Relaxed crystal structures

Pb2HfZrO6 (Cm), relaxed in HSE06:
{"group": "Cm", "cell": {"a": 8.381, "b": 8.248, "c": 4.192, "beta": 91.22}, "sites": [["Pb", "4b", 0, 0.2449, 0], ["Hf", "2a", 0.2822, 0, 0.4372], ["Zr", "2a", 0.7781, 0, 0.4392], ["O", "2a", 0.0414, 0, 0.3842], ["O", "2a", 0.3031, 0, 0.9163], ["O", "2a", 0.5397, 0, 0.3883], ["O", "2a", 0.8076, 0, 0.9171], ["O", "4b", 0.3038, 0.25, 0.3893]]}

HfO2 (Pnma), relaxed in HSE06:
{"group": "Pnma", "cell": {"a": 5.531, "b": 3.317, "c": 6.47}, "sites": [["Hf", "4c", 0.2486, 0.25, 0.1079], ["O", "4c", 0.3604, 0.25, 0.4238], ["O", "4c", 0.0215, 0.75, 0.3408]]}

HfO2 (Fm-3m), relaxed in HSE06:
{"group": "Fm-3m", "cell": {"a": 5.055}, "sites": [["Hf", "4a", 0, 0, 0], ["O", "8c", 0.25, 0.25, 0.25]]}

HfO2 (P-43m), relaxed in HSE06:
{"group": "P-43m", "cell": {"a": 5.08}, "sites": [["Hf", "1a", 0, 0, 0], ["Hf", "3c", 0, 0.5, 0.5], ["O", "4e", 0.2296, 0.2296, 0.2296], ["O", "4e", 0.7234, 0.7234, 0.7234]]}

HfO2 (P4/nbm), relaxed in HSE06:
{"group": "P4/nbm", "origin": 1, "cell": {"a": 5.096, "c": 5.058}, "sites": [["Hf", "2c", 0, 0.5, 0], ["Hf", "2b", 0, 0, 0.5], ["O", "8m", 0.2196, 0.7196, 0.2553]]}

PbHfO3 (Imma), relaxed in HSE06:
{"group": "Imma", "cell": {"a": 5.825, "b": 8.167, "c": 5.851}, "sites": [["Pb", "4e", 0, 0.25, 0.5172], ["Hf", "4a", 0, 0, 0], ["O", "4e", 0, 0.25, 0.0695], ["O", "8g", 0.25, -0.0416, 0.25]]}
